Relaxed structures: Na2AgP

One point defect at a time was put into Na2AgP: Ag interstitial; H interstitial. The perfect cell has 32 atoms. Its lattice was held, and the atoms relaxed.

Na2AgP (Cmcm), relaxed in r2SCAN+D4:
{"group": "Cmcm", "cell": {"a": 8.569, "b": 7.129, "c": 5.547}, "sites": [["Ag", "4a", 0, 0, 0], ["Na", "8g", 0.1754, 0.3588, 0.25], ["P", "4c", 0, 0.2808, 0.75]]}

A neutral Ag interstitial in Na2AgP (Cmcm), 32-atom cell, relaxed in r2SCAN:
33
Lattice="0 7.1529 5.5681 0 -7.1529 5.5681 8.6188 0 5.5681" pbc="T T T"
Na 1.5 -2.593 4.112
P 4.371 -1.579 4.127
Na 2.822 1.083 4.117
P 0.029 2.01 4.141
Ag 8.584 -0.061 5.594
Ag 0.04 0.063 5.573
P 4.275 1.629 6.796
Na 7.083 2.626 6.834
Na 1.447 -4.613 6.94
Na 2.771 -0.938 6.943
Na 1.505 2.572 6.89
Na 5.788 -0.958 6.966
Na 2.846 6.13 6.962
P 0.034 5.125 7.061
Ag 4.251 3.578 8.249
Ag 4.272 -3.528 8.253
Ag 0.014 0.038 8.373
Ag 8.617 0.002 8.369
Na 5.804 1.232 9.344
P 4.24 -1.499 9.561
Na 7.102 -2.572 9.654
Na 1.431 -2.508 9.663
Na 2.764 1.049 9.736
Na 5.805 -6.16 9.776
P 8.612 -5.161 9.82
Na 7.114 4.165 10.553
Ag 4.308 -3.466 11.028
Ag 4.235 3.557 11.049
Na 5.782 -0.526 11.627
P 8.519 -1.956 12.493
P 4.24 1.614 12.486
Na 7.086 2.396 12.836
Ag 6.44 -1.768 13.87

A neutral Ag interstitial in Na2AgP (Cmcm), 32-atom cell, relaxed in PBEsol:
33
Lattice="0 7.0626 5.5592 0 -7.0626 5.5592 8.6321 0 5.5592" pbc="T T T"
Na 1.516 -2.554 4.1
P 4.397 -1.55 4.096
Na 2.825 1.067 4.111
P 0.038 1.978 4.156
Ag 8.602 -0.053 5.597
Ag 0.037 0.045 5.577
P 4.276 1.604 6.781
Na 7.081 2.58 6.819
Na 1.451 -4.552 6.932
Na 2.76 -0.933 6.94
Na 1.51 2.529 6.888
Na 2.84 6.054 6.942
Na 5.8 -0.949 6.956
P 0.038 5.063 7.055
Ag 4.279 -3.484 8.231
Ag 4.257 3.537 8.223
Ag 0.007 0.029 8.374
Ag 8.631 0.003 8.367
Na 5.824 1.234 9.332
P 4.244 -1.481 9.542
Na 7.109 -2.536 9.639
Na 1.447 -2.478 9.66
Na 2.764 1.045 9.716
Na 5.826 -6.072 9.757
P 8.63 -5.092 9.807
Na 7.143 4.127 10.538
Ag 4.313 -3.428 11.001
Ag 4.247 3.528 11.021
Na 5.778 -0.524 11.601
P 4.236 1.601 12.449
P 8.512 -1.943 12.497
Na 7.088 2.354 12.808
Ag 6.446 -1.751 13.842

A neutral Ag interstitial in Na2AgP (Cmcm), 32-atom cell, relaxed in r2SCAN+D4:
33
Lattice="0 7.1293 5.5469 0 -7.1293 5.5469 8.5694 0 5.5469" pbc="T T T"
Na 1.489 -2.58 4.1
P 4.339 -1.566 4.119
Na 2.806 1.079 4.099
P 0.028 2.012 4.118
Ag 0.048 0.068 5.547
P 4.251 1.619 6.773
Na 7.044 2.615 6.814
Na 1.44 -4.596 6.912
Na 5.757 -0.953 6.939
Na 2.758 -0.938 6.911
Na 1.498 2.565 6.864
Na 2.831 6.11 6.933
P 0.034 5.1 7.033
Ag 4.248 -3.518 8.225
Ag 4.222 3.568 8.222
Ag 0.021 0.041 8.335
Ag 8.567 0.001 8.333
Na 5.768 1.223 9.312
P 4.213 -1.488 9.525
Na 7.059 -2.565 9.618
Na 1.418 -2.499 9.625
Na 5.772 -6.135 9.739
Na 2.748 1.046 9.695
P 8.564 -5.138 9.782
Na 7.059 4.144 10.519
Ag 4.285 -3.453 10.99
Ag 4.201 3.542 11.011
Ag 8.532 7.065 11.114
Na 5.76 -0.527 11.582
P 8.476 -1.954 12.437
P 4.218 1.599 12.442
Na 7.048 2.39 12.788
Ag 6.405 -1.762 13.821

A neutral H interstitial in Na2AgP (Cmcm), 32-atom cell, relaxed in r2SCAN:
33
Lattice="0 7.1529 5.5681 0 -7.1529 5.5681 8.6188 0 5.5681" pbc="T T T"
Ag 0.077 0.079 2.786
P 0.036 -5.072 4.192
Na 1.522 -2.492 4.187
P 4.337 -1.53 4.155
P 0.036 2.08 4.178
Na 2.812 1.059 4.272
Ag 0.077 -7.074 5.583
Ag 4.322 -3.49 5.572
Ag 0.008 0.083 5.575
H 3.111 -6.06 6.969
Na 1.45 -4.432 6.969
P 0.02 -1.914 6.969
Na 2.822 -0.966 6.969
Na 5.863 -0.976 6.969
P 4.342 1.595 6.969
Na 1.562 2.612 6.969
Na 7.118 2.626 6.969
P 0.029 5.222 6.969
Na 2.811 5.957 6.969
Ag 4.322 -3.49 8.366
Ag 0.008 0.083 8.363
Ag 4.341 3.593 8.364
Na 5.873 1.049 9.683
Na 2.812 1.059 9.666
Na 5.873 -6.104 9.823
Na 1.522 -2.492 9.751
Na 7.149 -2.485 9.753
P 4.337 -1.53 9.783
Na 7.149 4.668 9.753
Ag 4.341 -3.56 11.142
Na 5.868 -1.028 12.537
P 4.448 1.658 12.537
Na 7.245 2.672 12.537

A neutral H interstitial in Na2AgP (Cmcm), 32-atom cell, relaxed in PBEsol:
33
Lattice="0 7.0626 5.5592 0 -7.0626 5.5592 8.6321 0 5.5592" pbc="T T T"
Ag 0.079 0.082 2.782
P 0.037 -5.004 4.186
Na 1.53 -2.452 4.18
P 4.346 -1.514 4.153
P 0.037 2.059 4.171
Na 2.811 1.05 4.258
Ag 0.079 -6.981 5.574
Ag 4.33 -3.455 5.563
Ag 0.009 0.086 5.566
H 3.097 -5.985 6.958
Na 1.45 -4.372 6.958
P 0.014 -1.886 6.958
Na 2.818 -0.957 6.958
Na 5.88 -0.967 6.958
P 4.35 1.571 6.958
Na 1.571 2.571 6.958
Na 7.122 2.586 6.958
P 0.033 5.159 6.958
Na 2.811 5.87 6.958
Ag 0.009 0.086 8.35
Ag 4.33 -3.455 8.353
Ag 4.352 3.546 8.351
Na 1.53 -2.452 9.736
Na 7.157 -2.446 9.74
Na 5.889 1.042 9.674
Na 2.811 1.05 9.658
Na 7.157 4.616 9.735
Na 5.889 -6.021 9.801
P 4.346 -1.514 9.763
Ag 4.352 -3.517 11.124
Na 5.88 -1.022 12.517
P 4.454 1.627 12.517
Na 7.253 2.637 12.517

A neutral H interstitial in Na2AgP (Cmcm), 32-atom cell, relaxed in r2SCAN+D4:
33
Lattice="0 7.1293 5.5469 0 -7.1293 5.5469 8.5694 0 5.5469" pbc="T T T"
Ag 0.079 0.08 2.776
P 4.313 -1.519 4.14
P 0.036 -5.047 4.177
Na 1.514 -2.481 4.171
P 0.036 2.082 4.161
Na 2.797 1.056 4.251
Ag 0.079 -7.049 5.562
Ag 4.297 -3.482 5.552
Ag 0.007 0.085 5.554
H 3.08 -6.047 6.942
Na 1.445 -4.415 6.942
P 0.02 -1.913 6.942
Na 2.806 -0.962 6.942
Na 5.83 -0.973 6.942
P 4.318 1.583 6.942
Na 1.552 2.603 6.942
Na 7.079 2.617 6.942
P 0.029 5.199 6.942
Na 2.797 5.936 6.942
Ag 4.297 -3.482 8.333
Ag 0.007 0.085 8.331
Ag 4.317 3.58 8.333
Na 5.84 1.046 9.647
Na 2.797 1.056 9.634
Na 1.514 -2.481 9.714
Na 7.109 -2.475 9.716
P 4.313 -1.519 9.745
Na 7.109 4.654 9.716
Na 5.84 -6.083 9.785
Ag 4.317 -3.549 11.099
Na 5.834 -1.025 12.489
P 4.421 1.641 12.489
Na 7.198 2.663 12.489
